Relaxed point defects in Zr3MnNbMoGe3 (P212121)

Each is one defect in a periodic cell, named by the atoms that it adds and removes. Nearby atoms may have rearranged, and its site needn't be the most stable one. Unless it was free, the lattice is the bulk crystal's, which may come from another functional.

One Zr vacancy (Ge24Mn8Mo8Nb8Zr23, net moment 0.5 μB), relaxed in r2SCAN:
71
Lattice="6.9682 0 8.3326 13.9458 0 -0.0078 0 11.0209 0" pbc="T T T"
Zr 3.829 4.574 0.646
Zr 3.834 0.924 0.666
Zr 10.791 0.916 0.672
Zr 10.779 4.565 0.662
Zr 3.791 8.273 0.661
Zr 10.782 8.272 0.68
Ge 1.74 2.745 0.927
Ge 8.715 2.745 0.93
Ge 1.725 6.435 0.941
Ge 8.67 6.48 0.913
Ge 8.689 10.087 0.945
Ge 1.746 10.12 0.951
Mo 6.075 2.731 1.566
Mo 13.039 2.729 1.566
Mn 6.071 6.502 1.599
Mn 13.016 6.488 1.6
Nb 6.113 10.092 1.58
Nb 13.072 10.09 1.575
Mn 14.866 0.98 2.548
Mn 7.9 0.992 2.555
Nb 7.855 4.588 2.566
Nb 14.816 4.58 2.572
Mo 7.884 8.24 2.6
Mo 14.847 8.24 2.562
Ge 5.253 0.932 3.216
Ge 12.22 0.931 3.21
Ge 5.227 4.599 3.206
Ge 12.2 4.613 3.205
Ge 12.214 8.244 3.225
Ge 5.238 8.253 3.214
Zr 3.17 2.761 3.497
Zr 10.154 2.766 3.499
Zr 3.153 6.44 3.462
Zr 10.113 6.445 3.477
Zr 3.164 10.069 3.49
Zr 10.137 10.062 3.495
Zr 6.651 2.748 4.836
Zr 13.628 2.75 4.83
Zr 6.642 6.459 4.823
Zr 13.621 6.476 4.845
Zr 6.618 10.083 4.822
Zr 13.586 10.08 4.817
Ge 8.704 0.903 5.114
Ge 15.664 0.886 5.131
Ge 8.738 4.575 5.11
Ge 15.714 4.596 5.117
Ge 8.722 8.285 5.114
Ge 15.706 8.274 5.06
Nb 18.284 0.925 5.749
Mn 18.351 4.561 5.742
Mo 11.352 8.279 5.733
Mo 18.328 8.278 5.735
Nb 11.334 0.901 5.761
Mn 11.39 4.583 5.773
Mo 9.556 2.766 6.743
Mo 16.515 2.78 6.745
Nb 9.602 6.435 6.743
Nb 16.542 6.499 6.734
Mn 9.537 10.077 6.74
Mn 16.466 10.007 6.753
Ge 12.179 2.775 7.38
Ge 19.145 2.775 7.384
Ge 19.172 6.407 7.364
Ge 12.299 6.484 7.378
Ge 12.249 10.005 7.381
Ge 19.15 10.085 7.368
Zr 7.317 4.574 7.649
Zr 14.29 4.559 7.644
Zr 7.293 0.954 7.664
Zr 14.267 0.972 7.673
Zr 7.286 8.251 7.655

One Nb vacancy (Ge24Mn8Mo8Nb7Zr24, net moment 0.1 μB), relaxed in r2SCAN:
71
Lattice="6.9682 0 8.3326 13.9458 0 -0.0078 0 11.0209 0" pbc="T T T"
Zr 3.855 4.551 0.64
Zr 10.805 0.943 0.672
Zr 3.802 0.979 0.665
Zr 10.791 4.554 0.67
Zr 3.784 8.259 0.668
Zr 10.778 8.276 0.667
Ge 8.703 2.748 0.927
Ge 8.704 6.442 0.944
Ge 1.756 10.134 0.923
Ge 1.687 2.852 1.046
Ge 1.706 6.394 1.044
Ge 8.717 10.118 0.953
Mo 6.07 2.736 1.564
Mo 13.062 2.706 1.556
Mn 13.08 6.44 1.641
Mn 6.06 6.494 1.604
Nb 6.091 10.091 1.582
Nb 13.064 10.104 1.57
Mn 14.862 0.926 2.533
Mn 7.89 0.983 2.555
Nb 7.829 4.583 2.575
Mo 7.876 8.241 2.59
Mo 14.858 8.321 2.576
Ge 5.246 0.938 3.209
Ge 12.211 0.936 3.211
Ge 5.186 4.606 3.2
Ge 12.268 4.577 3.17
Ge 5.242 8.248 3.228
Ge 12.218 8.248 3.218
Zr 3.157 2.745 3.485
Zr 10.135 2.781 3.504
Zr 10.135 6.427 3.479
Zr 3.127 6.48 3.485
Zr 3.168 10.073 3.496
Zr 10.128 10.066 3.503
Zr 13.64 2.742 4.804
Zr 6.64 2.755 4.834
Zr 6.631 6.456 4.837
Zr 13.628 6.467 4.822
Zr 6.627 10.084 4.84
Zr 13.588 10.087 4.839
Ge 8.695 0.915 5.124
Ge 15.671 0.903 5.101
Ge 8.723 4.582 5.12
Ge 15.705 4.574 5.072
Ge 8.729 8.267 5.109
Ge 15.694 8.297 5.101
Nb 11.313 0.937 5.748
Nb 18.29 0.941 5.74
Mn 11.402 4.561 5.724
Mn 18.336 4.559 5.742
Mo 11.365 8.266 5.736
Mo 18.328 8.269 5.731
Nb 16.558 6.432 6.734
Mn 9.512 10.061 6.728
Mn 16.499 10.068 6.732
Mo 9.541 2.792 6.778
Mo 16.517 2.781 6.751
Nb 9.582 6.428 6.767
Ge 12.201 2.777 7.363
Ge 19.141 2.777 7.385
Ge 12.218 6.416 7.371
Ge 19.18 6.407 7.383
Ge 12.157 10.089 7.38
Ge 19.156 10.087 7.36
Zr 14.273 0.954 7.649
Zr 14.305 4.576 7.626
Zr 14.263 8.259 7.649
Zr 7.304 0.978 7.68
Zr 7.3 4.56 7.664
Zr 7.297 8.231 7.688

One Mo vacancy (Ge24Mn8Mo7Nb8Zr24, net moment 1.1 μB), relaxed in r2SCAN:
71
Lattice="6.9682 0 8.3326 13.9458 0 -0.0078 0 11.0209 0" pbc="T T T"
Zr 3.835 0.942 0.675
Zr 10.801 0.935 0.672
Zr 3.821 4.549 0.666
Zr 10.786 4.556 0.656
Zr 3.798 8.266 0.667
Zr 10.784 8.281 0.669
Ge 1.734 2.742 0.937
Ge 8.712 2.737 0.896
Ge 1.724 6.428 0.95
Ge 8.71 6.448 0.942
Ge 8.724 10.119 0.945
Ge 1.757 10.112 0.954
Mo 6.073 2.735 1.571
Mo 13.03 2.737 1.561
Mn 6.056 6.49 1.606
Mn 13.023 6.464 1.598
Nb 6.107 10.096 1.58
Nb 13.078 10.091 1.58
Mn 14.862 0.97 2.549
Mn 7.892 0.998 2.559
Nb 7.842 4.569 2.572
Nb 14.831 4.572 2.59
Mo 7.876 8.238 2.586
Mo 14.846 8.234 2.573
Ge 5.251 0.928 3.226
Ge 12.207 0.93 3.201
Ge 5.229 4.601 3.214
Ge 12.199 4.609 3.202
Ge 12.216 8.243 3.227
Ge 5.231 8.25 3.227
Zr 3.18 2.75 3.497
Zr 10.138 2.765 3.49
Zr 3.129 6.429 3.503
Zr 10.112 6.438 3.475
Zr 3.159 10.08 3.497
Zr 10.13 10.064 3.486
Zr 6.637 2.742 4.847
Zr 13.608 2.743 4.809
Zr 6.638 6.463 4.833
Zr 13.637 6.451 4.825
Zr 6.622 10.084 4.844
Zr 13.598 10.1 4.828
Ge 8.699 0.904 5.115
Ge 15.684 0.948 5.143
Ge 8.728 4.574 5.113
Ge 8.731 8.279 5.103
Ge 15.696 8.307 5.076
Ge 15.733 4.537 5.201
Nb 11.318 0.93 5.747
Mn 11.378 4.556 5.746
Mo 11.369 8.281 5.741
Mo 18.34 8.306 5.732
Nb 18.264 0.919 5.752
Mn 18.305 4.521 5.781
Nb 9.59 6.434 6.742
Nb 16.558 6.505 6.734
Mn 9.528 10.063 6.732
Mn 16.495 10.056 6.726
Mo 9.559 2.774 6.754
Ge 19.158 2.742 7.369
Ge 12.22 2.775 7.372
Ge 12.214 6.408 7.372
Ge 19.174 6.411 7.368
Ge 12.171 10.086 7.379
Ge 19.153 10.096 7.372
Zr 14.266 0.912 7.652
Zr 7.324 0.951 7.673
Zr 7.311 4.562 7.651
Zr 14.294 4.618 7.664
Zr 7.286 8.253 7.663
Zr 14.257 8.262 7.66

One Mn vacancy (Ge24Mn7Mo8Nb8Zr24, net moment 3.2 μB), relaxed in r2SCAN:
71
Lattice="6.9682 0 8.3326 13.9458 0 -0.0078 0 11.0209 0" pbc="T T T"
Zr 3.861 0.935 0.655
Zr 10.815 0.932 0.686
Zr 3.789 4.531 0.659
Zr 10.789 4.558 0.663
Zr 3.796 8.286 0.662
Zr 10.774 8.265 0.665
Ge 8.711 2.74 0.937
Ge 1.737 6.444 0.929
Ge 8.695 6.439 0.943
Ge 1.759 10.145 0.949
Ge 1.712 2.658 1.007
Ge 8.727 10.112 0.957
Mo 6.073 2.725 1.575
Mo 13.06 2.738 1.589
Mn 6.035 6.487 1.617
Mn 13.032 6.491 1.603
Nb 6.104 10.089 1.588
Nb 13.141 10.117 1.608
Mn 7.89 0.976 2.557
Nb 7.836 4.581 2.578
Nb 14.816 4.606 2.556
Mo 7.867 8.237 2.587
Mo 14.862 8.237 2.565
Ge 5.214 0.928 3.213
Ge 12.218 0.935 3.202
Ge 5.208 4.592 3.208
Ge 12.196 4.609 3.202
Ge 5.22 8.265 3.238
Ge 12.217 8.258 3.211
Zr 3.123 2.753 3.486
Zr 10.135 2.762 3.495
Zr 3.142 6.442 3.482
Zr 10.117 6.444 3.479
Zr 3.103 10.076 3.482
Zr 10.125 10.067 3.502
Zr 6.639 2.74 4.838
Zr 13.633 2.734 4.813
Zr 6.632 6.46 4.83
Zr 13.608 6.465 4.832
Zr 6.607 10.088 4.848
Zr 13.597 10.084 4.835
Ge 8.7 0.902 5.121
Ge 15.669 0.899 5.144
Ge 8.731 4.572 5.116
Ge 15.703 4.577 5.107
Ge 8.722 8.279 5.098
Ge 15.701 8.284 5.104
Nb 11.326 0.927 5.747
Mo 11.368 8.284 5.736
Mo 18.332 8.294 5.748
Nb 18.294 0.925 5.756
Mn 11.39 4.536 5.754
Mn 18.354 4.536 5.754
Nb 9.598 6.435 6.731
Nb 16.568 6.435 6.736
Mn 9.532 10.051 6.729
Mn 16.505 10.067 6.744
Mo 9.545 2.773 6.768
Mo 16.526 2.779 6.762
Ge 12.192 2.767 7.385
Ge 19.159 2.769 7.408
Ge 12.21 6.405 7.38
Ge 19.194 6.406 7.373
Ge 12.191 10.085 7.373
Ge 19.155 10.086 7.405
Zr 7.292 0.947 7.663
Zr 14.28 0.949 7.676
Zr 7.337 4.555 7.672
Zr 14.294 4.572 7.65
Zr 7.294 8.258 7.662
Zr 14.264 8.252 7.655

One Ge vacancy (Ge23Mn8Mo8Nb8Zr24, net moment 0.7 μB), relaxed in r2SCAN:
71
Lattice="6.9682 0 8.3326 13.9458 0 -0.0078 0 11.0209 0" pbc="T T T"
Zr 3.814 0.93 0.677
Zr 10.81 0.936 0.676
Zr 10.782 4.526 0.696
Zr 3.801 4.554 0.658
Zr 3.793 8.27 0.662
Zr 10.768 8.299 0.673
Ge 1.717 2.746 0.928
Ge 8.698 2.733 0.924
Ge 1.705 6.442 0.949
Ge 8.727 6.436 0.927
Ge 1.732 10.098 0.943
Ge 8.715 10.119 0.952
Mo 6.065 2.723 1.564
Mo 13.025 2.741 1.572
Mn 6.065 6.483 1.588
Mn 12.987 6.474 1.638
Nb 6.097 10.086 1.586
Nb 13.063 10.078 1.587
Mn 14.863 0.969 2.545
Mn 7.89 0.981 2.554
Nb 7.847 4.584 2.566
Nb 14.806 4.586 2.576
Mo 7.881 8.227 2.578
Mo 14.845 8.233 2.596
Ge 5.241 0.93 3.218
Ge 12.228 0.928 3.223
Ge 5.224 4.597 3.19
Ge 12.193 4.598 3.24
Ge 5.239 8.238 3.211
Ge 12.21 8.251 3.252
Zr 3.161 2.764 3.486
Zr 10.139 2.757 3.499
Zr 3.155 6.437 3.486
Zr 10.116 6.439 3.477
Zr 3.153 10.05 3.499
Zr 10.128 10.069 3.501
Zr 13.633 2.749 4.841
Zr 6.643 2.75 4.839
Zr 6.641 6.461 4.813
Zr 13.614 6.459 4.844
Zr 6.61 10.068 4.847
Zr 13.605 10.071 4.853
Ge 8.69 0.9 5.124
Ge 15.681 0.898 5.11
Ge 8.727 4.575 5.102
Ge 15.726 4.591 5.124
Ge 8.728 8.277 5.094
Ge 15.718 8.257 5.121
Mn 18.379 4.587 5.734
Mo 11.355 8.285 5.749
Mo 18.367 8.267 5.734
Nb 11.315 0.921 5.756
Nb 18.295 0.933 5.75
Mn 11.371 4.557 5.763
Mo 16.533 2.77 6.743
Nb 9.558 6.433 6.743
Mn 9.499 10.049 6.737
Mn 16.516 10.058 6.73
Mo 9.526 2.788 6.755
Nb 16.717 6.447 6.751
Ge 12.179 2.773 7.384
Ge 19.155 2.805 7.379
Ge 12.205 6.412 7.376
Ge 12.177 10.084 7.383
Ge 19.141 10.074 7.385
Zr 7.306 4.584 7.647
Zr 14.306 4.577 7.645
Zr 7.247 8.237 7.644
Zr 7.281 0.948 7.668
Zr 14.272 0.946 7.657
Zr 14.278 8.251 7.651
